Relaxed structures from a DFT study of an O vacancy near the interface of amorphous Al2O3 on amorphous InGaZn4O7

They can include metastable forms and reference structures, such as a clean host or a free molecule. Learned potentials proposed many of the starting structures, and made any amorphous part.

A reaction's end (Al52Ga11H2In11O154Zn44, charge +2), relaxed in r2SCAN:
274
Lattice="11 0 0 0 11 0 0 0 25.5228" pbc="T T T"
Al 3.601 1.356 0.045
Zn 3.48 4.417 0.137
O 8.532 7.734 0.08
O 5.499 4.086 0.249
Zn 0.554 1.348 0.284
Al 10.674 4.557 0.399
Zn 5.005 8.566 0.361
Zn 2.161 7.04 0.47
Zn 10.47 7.896 0.495
Ga 6.59 0.514 0.58
O 7.094 9.79 0.594
In 7.499 5.785 0.681
O 3.156 8.874 0.785
O 5.958 7.213 1.405
Zn 8.597 2.279 1.494
O 2.929 5.64 1.482
O 3.95 1.89 1.69
O 10.395 1.559 1.853
O 7.745 3.966 2.067
O 0.838 7.616 2.094
In 7.718 8.438 2.125
O 6.845 1.386 2.156
O 10.822 4.474 2.171
In 5.678 3.224 2.342
Zn 4.43 6.532 2.424
O 8.596 6.551 2.456
Zn 1.311 5.708 2.651
Zn 2.355 8.946 2.679
Zn 10.737 10.878 2.833
O 9.527 9.348 2.927
O 1.673 10.736 2.874
Ga 3.038 0.983 3.062
Zn 0.31 2.765 3.216
O 4.835 4.9 3.359
In 8.925 4.838 3.646
Zn 10.517 7.752 3.611
O 3.769 7.937 3.631
O 6.927 9.595 3.632
O 4.379 0.006 3.831
O 2.154 2.465 3.8
Zn 6.28 0.641 3.898
O 5.482 2.533 4.405
O 1.939 5.487 4.484
Zn 5.256 8.961 4.467
Ga 8.616 10.024 4.583
O 10.174 3.365 4.726
In 3.392 3.857 4.738
O 10.261 0.167 4.784
Zn 5.713 5.768 4.873
O 0.925 8.406 4.889
O 9.963 6.3 4.975
Zn 2.599 7.325 5.112
O 7.556 5.048 5.285
O 7.657 0.441 5.356
Zn 0.905 10.319 5.427
O 6.333 7.412 5.572
Zn 4.28 0.532 5.718
O 8.936 8.62 5.722
In 0.359 4.822 5.768
Zn 9.425 1.589 5.915
Ga 8.103 6.883 5.917
O 4.648 4.672 6.131
O 2.433 0.251 6.195
In 6.449 3.253 6.207
O 5.064 9.779 6.216
O 1.858 3.594 6.652
In 10.714 7.925 6.659
O 3.274 7.749 6.854
Zn 6.645 10.821 6.931
O 5.398 1.473 7.037
Zn 1.554 1.67 7.059
O 8.203 2.475 7.145
Zn 5.376 8.187 7.28
O 0.589 6.154 7.434
O 0.741 9.537 7.426
Zn 2.847 9.613 7.426
O 10.723 1.496 7.575
O 8.797 6.943 7.712
Zn 4.7 5.128 8.015
O 6.26 4.04 8.233
Zn 2.369 6.795 8.23
O 6.772 9.606 8.425
Zn 9.728 2.877 8.536
Ga 2 3.853 8.524
O 5.624 6.767 8.541
Zn 4.263 1.196 8.587
Zn 0.058 10.872 8.653
Zn 7.023 2.352 8.8
O 2.591 2.137 8.893
Zn 7.308 5.623 8.885
O 3.871 10.313 8.931
Zn 10.264 5.722 8.964
O 3.129 5.141 9.147
In 8.366 8.521 9.196
O 8.81 4.478 9.328
O 0.416 4.007 9.409
O 9.544 10.154 9.7
O 2.348 7.765 9.833
O 5.72 1.389 9.936
O 8.596 2.046 10.067
Zn 5.714 10.231 10.079
O 10.433 7.167 10.239
O 1.187 10.983 10.253
O 7.544 7.064 10.428
Zn 5.536 7.285 10.401
In 2.865 9.619 10.699
Ga 8.583 0.382 10.829
In 2.167 1.708 10.98
Ga 1.081 7.28 11.04
Ga 8.448 3.68 11.1
Zn 3.484 5.114 11.227
O 6.625 3.912 11.325
O 4.781 8.846 11.251
O 7.215 10.33 11.33
Ga 5.439 2.478 11.381
Zn 0.437 4.401 11.369
Zn 10.816 10.006 11.419
O 3.736 3.193 11.542
Zn 8.995 6.942 11.74
O 3.497 0.323 11.822
O 9.633 4.939 11.824
O 4.956 6.14 11.942
O 1.715 5.786 12.03
O 1.205 8.817 12.046
O 9.787 0.421 12.206
O 0.749 2.67 12.165
O 9.412 8.632 12.661
Zn 6.49 5.304 12.752
O 8.46 2.634 12.861
Zn 4.757 7.84 12.978
Zn 7.77 9.586 13.019
O 5.659 1.619 13.116
Ga 10.196 1.993 13.134
Al 4.144 0.537 13.418
O 8.022 6.219 13.598
Zn 0.027 8.565 13.686
Zn 9.689 5.271 13.775
O 3.026 7.536 13.861
Zn 4.323 3.275 13.996
Al 2.019 6.08 13.988
Ga 7.127 2.419 14.099
Zn 1.601 2.676 14.124
O 6.352 8.296 14.122
O 2.738 4.439 14.207
O 0.237 6.644 14.225
O 3.228 1.668 14.312
O 6.201 4.07 14.313
O 4.248 9.984 14.328
O 0.231 1.242 14.411
O 10.496 3.692 14.376
O 7.228 10.617 14.606
O 1.243 9.598 14.843
Al 2.876 8.922 14.921
Al 7.61 7.3 14.952
Al 5.805 9.739 15.241
Al 0.383 10.986 15.539
O 7.79 1.88 15.761
O 9.078 7.811 15.837
Al 8.142 0.179 15.972
Al 5.909 4.749 16.032
O 4.399 5.717 15.975
O 1.866 6.031 15.989
O 9.727 10.422 15.965
O 4.605 3.255 16.137
Al 10.732 3.725 16.09
Al 2.987 4.45 16.099
Al 0.204 6.682 16.051
O 1.491 3.267 16.227
O 6.934 6.331 16.259
O 5.339 0.153 16.555
O 10.099 5.381 16.562
O 3.218 8.432 16.576
O 6.39 8.896 16.704
O 0.936 0.507 17.049
O 7.372 4.109 16.992
Al 9.758 8.957 16.953
Al 4.84 1.784 17.072
O 0.344 8.162 17.089
O 9.851 2.78 17.238
Al 8.48 5.406 17.44
Al 3.531 6.516 17.355
Al 1.634 1.989 17.468
Al 7.951 2.496 17.54
O 7.751 0.044 17.747
Al 6.446 7.468 17.798
Al 1.945 8.659 17.804
O 3.293 1.538 17.925
O 3.115 4.738 17.885
Al 6.084 10.251 17.963
O 6.157 2.292 18.223
O 5.046 6.568 18.424
O 7.795 6.608 18.588
O 2.469 7.215 18.612
O 9.484 9.408 18.671
O 1.12 2.934 18.874
O 2.185 10.032 18.853
Al 10.217 3.078 19.047
O 9.163 4.548 19.019
O 6.021 8.835 19.086
Al 3.284 0.352 19.241
O 8.787 1.901 19.187
O 5.041 0.103 19.343
Al 8.934 0.114 19.272
Al 2.524 4.157 19.388
Al 5.736 3.083 19.718
O 1.208 5.288 20.029
Al 10.033 8.387 19.985
O 3.945 3.109 20.085
O 6.476 4.673 20.064
Al 8.196 5.566 20.086
Al 5.215 5.926 20.057
O 0.746 8.374 20.158
O 10.636 0.253 20.336
Al 2.082 6.957 20.313
Al 1.162 10.118 20.433
O 9.4 6.865 20.46
Al 5.025 8.635 20.534
O 3.606 5.604 20.648
O 7.725 10.778 20.605
Al 6.044 0.342 20.835
O 2.4 0.434 20.799
O 10.61 3.077 20.881
O 3.31 8.354 20.979
O 5.911 2.068 21.173
O 5.864 7.159 21.178
Al 0.685 4.361 21.38
Al 10.8 1.495 21.629
H 8.634 2.071 21.574
O 9.518 9.083 21.558
O 5.333 9.937 21.677
Al 4.177 2.667 21.846
O 2.26 3.712 22.058
O 8.377 5.494 22.084
O 1.852 6.643 22.135
Al 9.04 7.296 22.131
Al 8.056 9.942 22.169
O 9.059 1.754 22.4
O 0.945 10.038 22.378
Al 3.308 5.368 22.504
Al 2.325 0.316 22.598
Al 2.964 8.085 22.749
O 3.945 1.143 22.756
O 4.703 4.122 22.795
O 7.608 8.155 22.823
O 1.019 1.621 22.943
O 10.951 4.824 22.939
O 6.803 0.209 23.022
Al 5.962 7.265 23.05
O 4.219 6.864 23.176
O 10.391 7.445 23.281
Al 9.258 4.818 23.376
Al 10.6 9.3 23.361
Al 5.027 10.555 23.401
H 7.068 3.159 23.504
O 3.258 9.833 23.489
Al 7.741 1.555 23.605
Al 0.884 6.383 23.688
Al 1.67 3.293 23.801
O 8.953 10.041 23.776
Al 5.885 4.323 24.066
O 2.302 5.109 24.092
O 6.603 5.917 24.121
O 5.79 8.851 24.142
O 1.925 7.863 24.239
Al 7.702 8.967 24.611
O 3.082 2.773 24.747
Al 2.074 9.58 25.013
O 5.031 0.412 25.092
O 0.44 3.177 25.141
O 9.049 4.618 25.083
O 0.246 9.514 25.077
O 7.955 1.525 25.294
O 2.143 0.354 25.399
O 0.286 6.127 25.418

A reaction's end (Al52Ga11H2In11O154Zn44, charge +2), relaxed in r2SCAN:
274
Lattice="11 0 0 0 11 0 0 0 25.5228" pbc="T T T"
Al 3.608 1.337 0.018
O 8.53 7.768 0.091
Zn 0.609 1.374 0.322
Zn 3.182 4.27 0.316
O 5.224 4.377 0.297
Al 10.628 4.567 0.343
Zn 5.019 8.604 0.386
Zn 2.119 7.035 0.515
Zn 10.468 7.911 0.466
Ga 6.566 0.553 0.586
O 7.054 9.806 0.555
In 7.532 5.804 0.668
O 3.17 8.868 0.809
O 5.959 7.234 1.418
Zn 8.582 2.343 1.498
O 2.817 5.628 1.565
O 3.913 1.95 1.653
O 10.385 1.587 1.85
O 6.789 1.459 2.137
O 7.676 4.014 2.056
O 10.761 4.479 2.137
O 0.793 7.664 2.098
In 7.697 8.465 2.123
In 5.614 3.305 2.332
Zn 4.394 6.542 2.389
O 8.614 6.6 2.482
Zn 1.193 5.747 2.689
Zn 2.328 8.978 2.685
O 1.653 10.777 2.845
Zn 10.718 10.914 2.845
O 9.488 9.403 2.924
Ga 3.011 1.028 3.043
Zn 0.281 2.804 3.208
O 4.781 4.948 3.388
In 8.886 4.866 3.647
Zn 10.455 7.785 3.606
O 3.741 7.952 3.623
O 6.889 9.638 3.611
O 4.351 0.049 3.805
O 2.131 2.51 3.776
Zn 6.248 0.696 3.883
O 5.45 2.573 4.393
Zn 5.226 8.988 4.449
O 1.875 5.517 4.505
Ga 8.58 10.06 4.576
O 10.14 3.396 4.72
O 10.235 0.198 4.791
In 3.344 3.903 4.753
Zn 5.673 5.805 4.891
O 0.885 8.432 4.88
O 9.922 6.324 5.001
Zn 2.563 7.352 5.104
O 7.623 0.478 5.342
O 7.517 5.072 5.282
Zn 0.868 10.338 5.442
O 6.314 7.448 5.569
Zn 4.25 0.566 5.696
O 8.909 8.654 5.712
In 0.313 4.84 5.792
Zn 9.4 1.613 5.919
Ga 8.081 6.912 5.914
O 4.618 4.694 6.146
O 2.408 0.273 6.182
In 6.421 3.278 6.203
O 5.025 9.806 6.199
O 1.828 3.61 6.654
In 10.685 7.945 6.659
O 3.252 7.764 6.846
Zn 6.609 10.849 6.915
O 5.368 1.499 7.022
Zn 1.534 1.684 7.064
O 8.184 2.5 7.143
Zn 5.356 8.214 7.271
O 0.566 6.177 7.446
O 0.729 9.549 7.425
Zn 2.844 9.635 7.407
O 10.704 1.507 7.58
O 8.774 6.976 7.712
Zn 4.691 5.154 8.027
O 6.251 4.063 8.235
Zn 2.349 6.816 8.23
O 6.744 9.634 8.407
Zn 9.721 2.891 8.541
Ga 1.992 3.866 8.526
O 5.622 6.794 8.535
Zn 4.254 1.211 8.584
Zn 0.053 10.883 8.658
Zn 7.018 2.378 8.803
O 2.579 2.147 8.889
Zn 7.31 5.644 8.875
O 3.856 10.328 8.923
Zn 10.263 5.736 8.982
O 3.116 5.155 9.149
In 8.328 8.552 9.192
O 8.805 4.493 9.332
O 0.409 4.015 9.415
O 9.539 10.159 9.696
O 2.361 7.761 9.847
O 5.718 1.401 9.929
O 8.592 2.058 10.072
Zn 5.702 10.251 10.078
O 10.454 7.167 10.26
O 1.178 10.986 10.26
O 7.546 7.078 10.427
Zn 5.534 7.294 10.398
In 2.86 9.627 10.694
Ga 8.586 0.39 10.827
In 2.165 1.711 10.978
Ga 8.451 3.689 11.107
Ga 1.099 7.278 11.062
Zn 3.488 5.117 11.226
O 4.78 8.856 11.244
O 6.629 3.912 11.337
O 7.224 10.318 11.311
Ga 5.437 2.483 11.382
Zn 0.44 4.407 11.378
Zn 10.806 9.989 11.424
O 3.735 3.197 11.532
Zn 9.005 6.948 11.735
O 3.509 0.332 11.807
O 9.636 4.947 11.83
O 4.963 6.143 11.936
O 1.726 5.78 12.049
O 1.218 8.822 12.058
O 9.788 0.423 12.205
O 0.751 2.673 12.165
O 9.433 8.635 12.657
Zn 6.495 5.31 12.759
O 8.48 2.648 12.873
Zn 4.756 7.845 12.967
Zn 7.776 9.568 13.004
O 5.669 1.619 13.114
Ga 10.209 1.99 13.134
Al 4.149 0.538 13.408
O 8.029 6.22 13.606
Zn 0.041 8.565 13.702
Zn 9.696 5.279 13.785
O 3.04 7.524 13.871
Zn 4.334 3.27 14.015
Al 2.038 6.068 14.007
Ga 7.138 2.418 14.097
Zn 1.608 2.688 14.132
O 6.358 8.288 14.099
O 2.753 4.432 14.236
O 3.231 1.665 14.303
O 6.211 4.068 14.321
O 0.263 6.648 14.255
O 4.254 9.978 14.305
O 0.24 1.254 14.419
O 10.538 3.72 14.386
O 7.242 10.599 14.594
O 1.264 9.61 14.844
Al 2.889 8.919 14.919
Al 7.602 7.298 14.962
Al 5.808 9.728 15.217
Al 0.411 10.999 15.547
O 7.812 1.865 15.754
O 9.056 7.832 15.839
Al 8.164 0.159 15.952
Al 5.926 4.741 16.043
O 4.404 5.688 16.019
O 1.891 6.013 16.029
O 9.759 10.423 15.958
O 4.62 3.24 16.142
Al 10.763 3.752 16.101
Al 3.005 4.421 16.143
Al 0.241 6.674 16.076
O 1.508 3.265 16.258
O 6.925 6.325 16.265
O 5.346 0.143 16.527
O 10.117 5.4 16.594
O 3.233 8.424 16.569
O 6.339 8.853 16.679
Al 9.774 8.956 16.945
O 7.395 4.108 16.996
O 0.957 0.513 17.063
Al 4.856 1.766 17.068
O 0.364 8.164 17.082
O 9.872 2.818 17.235
Al 3.53 6.48 17.389
Al 1.635 1.999 17.508
Al 7.979 2.494 17.513
Al 8.513 5.383 17.493
O 7.762 10.958 17.707
Al 6.449 7.437 17.792
Al 1.971 8.651 17.788
O 3.309 1.552 17.93
O 3.117 4.698 17.948
Al 6.094 10.207 17.916
O 6.18 2.273 18.21
O 5.044 6.564 18.449
O 7.8 6.596 18.61
O 2.481 7.219 18.629
O 9.524 9.384 18.665
O 2.24 10.011 18.841
O 1.115 2.911 18.933
O 8.799 1.845 19.095
Al 10.198 3.043 19.068
O 9.157 4.531 19.069
O 6.048 8.816 19.078
Al 8.98 0.086 19.224
Al 3.317 0.349 19.216
O 5.065 0.076 19.282
Al 2.518 4.144 19.488
Al 5.774 3.073 19.704
O 1.144 5.313 20.035
Al 10.082 8.403 20
O 6.465 4.668 20.069
Al 8.203 5.587 20.133
Al 5.198 5.9 20.068
O 10.725 0.223 20.245
O 3.993 3.064 20.169
O 0.793 8.375 20.184
Al 2.056 6.944 20.319
Al 1.222 10.112 20.41
O 9.476 6.873 20.454
Al 5.048 8.633 20.517
O 7.76 10.723 20.537
O 3.571 5.557 20.622
Al 6.108 0.32 20.71
O 2.487 0.394 20.791
O 10.529 3.013 20.913
O 6.014 2.013 21.138
O 3.38 8.291 21.052
O 5.845 7.152 21.191
Al 0.5 4.403 21.366
Al 10.905 1.416 21.585
O 9.565 9.108 21.581
O 5.433 9.947 21.64
Al 4.431 2.568 21.884
O 2.073 3.78 21.994
O 8.296 5.627 22.059
Al 8.015 9.85 22.066
O 1.881 6.628 22.158
Al 9.122 7.25 22.151
Al 3.162 5.229 22.416
O 0.988 10.065 22.35
H 8.969 2.254 22.457
Al 2.413 0.282 22.582
O 9.39 1.342 22.588
O 4.054 1.081 22.767
O 4.632 4.077 22.811
Al 3.037 7.974 22.809
O 7.667 8.177 22.819
O 1.152 1.592 22.897
O 10.761 4.901 22.91
H 8.226 3.233 22.971
Al 6.05 7.264 23.003
O 6.947 0.019 23.139
Al 8.99 4.597 23.311
O 4.307 6.595 23.287
O 10.457 7.506 23.288
Al 10.688 9.298 23.328
Al 5.1 10.537 23.388
O 3.315 9.782 23.484
Al 1.638 3.232 23.733
Al 0.836 6.332 23.689
Al 8.388 0.712 23.881
O 9.029 10.035 23.86
O 2.238 5.041 24.081
O 6.653 5.993 24.145
O 5.764 8.773 24.11
Al 5.235 4.997 24.181
O 1.996 7.81 24.266
Al 7.656 8.93 24.599
O 3.038 2.732 24.721
O 0.302 9.503 25.048
Al 2.12 9.557 25.01
O 5.031 0.375 25.1
O 0.408 3.163 25.1
O 9.017 4.691 25.103
O 8.008 1.493 25.335
O 2.162 0.329 25.409
O 0.292 6.139 25.433

A reaction's end (Al52Ga11H2In11O154Zn44, charge +2), relaxed in r2SCAN:
274
Lattice="11 0 0 0 11 0 0 0 25.5228" pbc="T T T"
Al 3.59 1.372 0.036
O 8.548 7.76 0.037
Zn 3.529 4.443 0.105
Zn 4.873 8.392 0.241
Zn 0.586 1.356 0.304
O 5.553 4.154 0.251
Al 10.637 4.533 0.361
Zn 2.132 7.007 0.432
Zn 10.49 7.915 0.432
In 7.55 5.759 0.578
O 7.357 9.954 0.559
Ga 6.467 0.489 0.671
O 3.114 8.857 0.761
O 5.96 7.245 1.347
O 2.949 5.652 1.468
O 3.999 1.877 1.681
Zn 8.628 2.233 1.716
O 10.398 1.519 1.871
O 7.761 3.921 2.093
O 0.835 7.622 2.076
In 7.718 8.438 2.072
O 6.851 1.39 2.179
O 10.807 4.467 2.152
In 5.679 3.272 2.342
O 8.545 6.519 2.376
Zn 4.45 6.552 2.406
Zn 1.311 5.697 2.614
Zn 2.362 8.937 2.657
Zn 10.763 10.838 2.847
O 9.53 9.325 2.924
O 1.694 10.733 2.875
Ga 3.053 0.988 3.054
Zn 0.323 2.785 3.209
O 4.827 4.928 3.363
In 8.924 4.863 3.629
Zn 10.55 7.758 3.602
O 3.778 7.946 3.622
O 6.928 9.598 3.583
O 4.386 0.022 3.844
O 2.169 2.477 3.771
Zn 6.265 0.673 3.944
O 5.501 2.564 4.393
O 1.932 5.495 4.462
Zn 5.276 8.961 4.453
Ga 8.605 10.011 4.56
O 10.171 3.368 4.714
In 3.385 3.873 4.739
O 10.254 0.159 4.778
Zn 5.71 5.775 4.878
O 9.965 6.312 4.937
O 0.928 8.412 4.897
Zn 2.604 7.334 5.1
O 7.661 0.432 5.347
O 7.561 5.065 5.282
Zn 0.893 10.32 5.439
O 6.324 7.421 5.567
Zn 4.261 0.499 5.745
O 8.922 8.623 5.72
In 0.355 4.83 5.75
Zn 9.424 1.585 5.911
Ga 8.09 6.893 5.918
O 4.646 4.676 6.134
O 2.418 0.241 6.209
In 6.448 3.262 6.209
O 5.1 9.779 6.202
O 1.856 3.599 6.638
In 10.701 7.925 6.655
O 3.266 7.764 6.849
Zn 6.658 10.825 6.939
O 5.396 1.474 7.026
Zn 1.553 1.676 7.064
O 8.197 2.469 7.139
Zn 5.362 8.197 7.282
O 0.582 6.153 7.419
O 0.715 9.539 7.433
Zn 2.797 9.604 7.466
O 10.718 1.501 7.567
O 8.798 6.946 7.705
Zn 4.7 5.131 8.021
O 6.261 4.043 8.232
Zn 2.366 6.79 8.219
O 6.779 9.614 8.435
Zn 9.724 2.88 8.534
Ga 2 3.858 8.515
O 5.623 6.774 8.537
Zn 4.267 1.197 8.586
Zn 0.044 10.885 8.657
Zn 7.023 2.356 8.804
O 2.592 2.141 8.876
Zn 7.308 5.627 8.889
O 3.87 10.313 8.926
Zn 10.263 5.72 8.961
O 3.124 5.148 9.141
In 8.373 8.521 9.199
O 8.807 4.478 9.324
O 0.415 4.01 9.399
O 9.537 10.163 9.704
O 2.33 7.784 9.808
O 5.72 1.391 9.935
O 8.594 2.05 10.069
Zn 5.719 10.233 10.086
O 10.425 7.174 10.227
O 1.193 10.99 10.242
O 7.544 7.065 10.425
Zn 5.538 7.283 10.402
In 2.868 9.62 10.705
Ga 8.578 0.388 10.839
In 2.175 1.71 10.972
Ga 1.076 7.287 11.026
Ga 8.448 3.682 11.104
Zn 3.485 5.111 11.241
O 4.782 8.843 11.249
O 6.627 3.914 11.331
O 7.207 10.345 11.347
Ga 5.44 2.479 11.386
Zn 0.437 4.401 11.366
Zn 10.819 10.017 11.412
O 3.735 3.19 11.51
Zn 8.994 6.948 11.745
O 3.502 0.324 11.823
O 9.632 4.945 11.817
O 4.962 6.139 11.943
O 1.713 5.793 12.014
O 1.206 8.823 12.032
O 9.796 0.432 12.201
O 0.757 2.671 12.157
O 9.412 8.645 12.648
Zn 6.494 5.304 12.765
O 8.469 2.64 12.87
Zn 4.763 7.838 12.984
Zn 7.765 9.582 13.027
O 5.665 1.623 13.121
Ga 10.207 1.999 13.136
Al 4.15 0.536 13.42
O 8.028 6.229 13.605
Zn 0.028 8.585 13.675
Zn 9.691 5.275 13.772
O 3.025 7.541 13.851
Zn 4.343 3.27 14.033
Al 2.012 6.086 13.979
Ga 7.139 2.414 14.111
Zn 1.612 2.678 14.117
O 6.357 8.296 14.124
O 2.761 4.449 14.187
O 0.223 6.665 14.195
O 3.237 1.67 14.314
O 6.219 4.07 14.325
O 4.253 9.984 14.332
O 0.235 1.239 14.41
O 10.53 3.705 14.358
O 7.239 10.608 14.621
O 1.248 9.601 14.835
Al 2.879 8.919 14.922
Al 7.616 7.307 14.968
Al 5.806 9.736 15.252
Al 0.384 10.982 15.542
O 7.802 1.867 15.773
O 1.839 6.028 15.944
O 9.077 7.825 15.866
Al 8.151 0.162 15.992
Al 5.92 4.754 16.045
O 4.407 5.731 15.977
Al 0.186 6.708 16.023
O 9.741 10.415 16.002
Al 10.762 3.75 16.074
Al 2.983 4.482 16.084
O 1.516 3.273 16.211
O 4.622 3.262 16.151
O 6.943 6.328 16.267
O 10.102 5.395 16.535
O 5.353 0.148 16.563
O 3.216 8.426 16.578
O 6.366 8.871 16.71
O 0.956 0.511 17.039
O 7.385 4.114 17.005
Al 9.757 8.957 17.015
Al 4.861 1.782 17.08
O 0.347 8.162 17.085
O 9.878 2.814 17.215
Al 1.654 1.991 17.448
Al 8.509 5.405 17.446
Al 3.568 6.53 17.376
Al 7.98 2.506 17.531
Al 6.478 7.453 17.815
Al 1.935 8.648 17.803
O 7.765 10.98 17.754
O 3.309 1.532 17.923
O 3.104 4.767 17.865
Al 6.095 10.227 17.972
O 6.176 2.283 18.231
O 5.076 6.552 18.44
O 7.843 6.606 18.595
O 2.491 7.225 18.623
O 9.516 9.387 18.753
O 1.134 2.933 18.853
O 2.142 10.025 18.85
Al 10.236 3.072 19.039
O 9.208 4.564 19.016
O 8.817 1.887 19.117
O 6.045 8.813 19.102
Al 3.278 0.325 19.219
O 5.032 0.06 19.346
Al 8.96 0.119 19.293
Al 2.51 4.142 19.346
Al 5.739 3.1 19.712
O 1.237 5.283 20.028
O 3.949 3.178 20.06
O 6.49 4.687 20.074
Al 8.205 5.508 20.11
Al 5.234 5.943 20.09
Al 9.988 8.361 20.128
O 0.717 8.344 20.186
Al 2.096 6.958 20.32
O 10.629 0.332 20.424
Al 1.137 10.13 20.44
Al 5.025 8.655 20.538
O 7.713 10.772 20.574
O 3.628 5.679 20.689
O 9.214 6.906 20.651
O 2.43 0.43 20.775
Al 6.051 0.379 20.821
O 10.616 3.122 20.866
O 3.311 8.386 20.983
O 5.86 2.081 21.152
O 5.878 7.187 21.216
Al 0.739 4.356 21.39
O 9.598 9.235 21.624
Al 10.724 1.601 21.72
O 5.405 9.935 21.694
Al 4.167 2.714 21.842
O 2.324 3.707 22.061
O 1.833 6.632 22.141
Al 7.989 9.819 22.058
O 8.481 5.173 22.154
Al 8.974 6.907 22.388
O 1.055 9.973 22.356
Al 3.329 5.409 22.521
Al 2.359 0.331 22.559
Al 2.909 8.133 22.74
O 3.977 1.154 22.751
O 4.721 4.176 22.793
O 1.075 1.616 22.932
O 9.342 2.121 22.925
O 7.682 8.136 22.866
O 6.883 0.188 23.022
O 0.008 4.664 22.992
Al 5.934 7.317 23.066
Al 9.278 4.013 23.247
O 4.194 6.948 23.218
Al 10.629 9.275 23.23
O 10.399 7.432 23.279
Al 5.054 10.616 23.391
O 3.294 9.852 23.511
Al 8.319 0.926 23.705
H 7.128 3.28 23.696
Al 0.849 6.334 23.684
Al 1.667 3.317 23.794
O 8.971 10.227 23.76
Al 5.955 4.356 24.023
O 2.323 5.132 24.104
O 6.586 5.998 24.106
O 1.882 7.875 24.228
O 5.842 8.889 24.182
Al 7.7 8.997 24.611
O 3.099 2.791 24.741
H 7.47 2.512 24.965
O 9.058 4.46 25.017
O 0.21 9.551 24.996
Al 2.046 9.592 24.986
O 5.023 0.416 25.098
O 0.489 3.159 25.184
O 7.849 1.647 25.28
O 2.151 0.348 25.447
O 0.265 6.114 25.421
